Relaxed surfaces of MgPCs3SeLi2S (P4/nmm)

Miller indices refer to the conventional cell with roughly a = 4.5 Å, c = 23.8 Å. A slab's termination, or an adsorbate's site, needn't be the most stable one. Unless it was free, the lattice is the bulk crystal's, which may come from another functional.

A (001) slab (6 Cs, 4 Li, 2 Mg, 2 P, 2 S and 2 Se atoms), relaxed in r2SCAN+rVV10 with the first 9 atoms held:
18
Lattice="4.5258 0 0 0 4.5258 0 0 0 38.0151" pbc="T T F"
P 3.394 3.394 12.557
Cs 1.131 1.131 14.165
Cs 3.394 3.394 16.604
Se 1.131 1.131 18.048
Li 3.394 1.131 19.403
Li 1.131 3.394 19.403
S 3.394 3.394 20.644
Cs 1.131 1.131 22.017
Cs 3.394 3.394 24.412
Cs 3.394 3.394 8.158
P 1.131 1.131 9.835
Mg 3.394 1.131 11.189
Mg 1.131 3.394 11.189
S 1.131 1.131 25.793
Li 3.394 1.131 27.034
Li 1.131 3.394 27.034
Se 3.394 3.394 28.382
Cs 1.131 1.131 29.846

A (001) slab (6 Cs, 4 Li, 2 Mg, 2 P, 2 S and 2 Se atoms), relaxed in r2SCAN+rVV10:
18
Lattice="4.5258 0 0 0 4.5258 0 0 0 38.0596" pbc="T T F"
Cs 3.394 3.394 8.202
S 1.131 1.131 9.597
Li 3.394 1.131 10.83
Li 1.131 3.394 10.83
Se 3.394 3.394 12.174
Cs 1.131 1.131 13.635
Cs 3.394 3.394 16.034
P 1.131 1.131 17.67
Mg 3.394 1.131 19.03
Mg 1.131 3.394 19.03
P 3.394 3.394 20.389
Cs 1.131 1.131 22.026
Cs 3.394 3.394 24.425
Se 1.131 1.131 25.885
Li 3.394 1.131 27.229
Li 1.131 3.394 27.229
S 3.394 3.394 28.463
Cs 1.131 1.131 29.857

A (001) slab (12 Cs, 8 Li, 4 Mg, 4 P, 4 S and 4 Se atoms), relaxed in r2SCAN+rVV10 with the first 21 atoms held:
36
Lattice="4.5258 0 0 0 4.5258 0 0 0 62.0893" pbc="T T F"
Se 1.131 1.131 18.048
Li 3.394 1.131 19.403
Li 1.131 3.394 19.403
S 3.394 3.394 20.644
Cs 1.131 1.131 22.017
Cs 3.394 3.394 24.412
S 1.131 1.131 25.785
Li 3.394 1.131 27.027
Li 1.131 3.394 27.027
Se 3.394 3.394 28.382
Cs 1.131 1.131 29.825
Cs 3.394 3.394 32.264
P 1.131 1.131 33.873
Mg 3.394 1.131 35.252
Mg 1.131 3.394 35.252
P 3.394 3.394 36.631
Cs 1.131 1.131 38.239
Cs 3.394 3.394 40.678
Se 1.131 1.131 42.122
Li 3.394 1.131 43.477
Li 1.131 3.394 43.477
Cs 3.394 3.394 8.142
P 1.131 1.131 9.822
Mg 3.394 1.131 11.177
Mg 1.131 3.394 11.177
P 3.394 3.394 12.538
Cs 1.131 1.131 14.179
Cs 3.394 3.394 16.589
S 3.394 3.394 44.713
Cs 1.131 1.131 46.098
Cs 3.394 3.394 48.478
S 1.131 1.131 49.864
Li 3.394 1.131 51.098
Li 1.131 3.394 51.098
Se 3.394 3.394 52.441
Cs 1.131 1.131 53.897
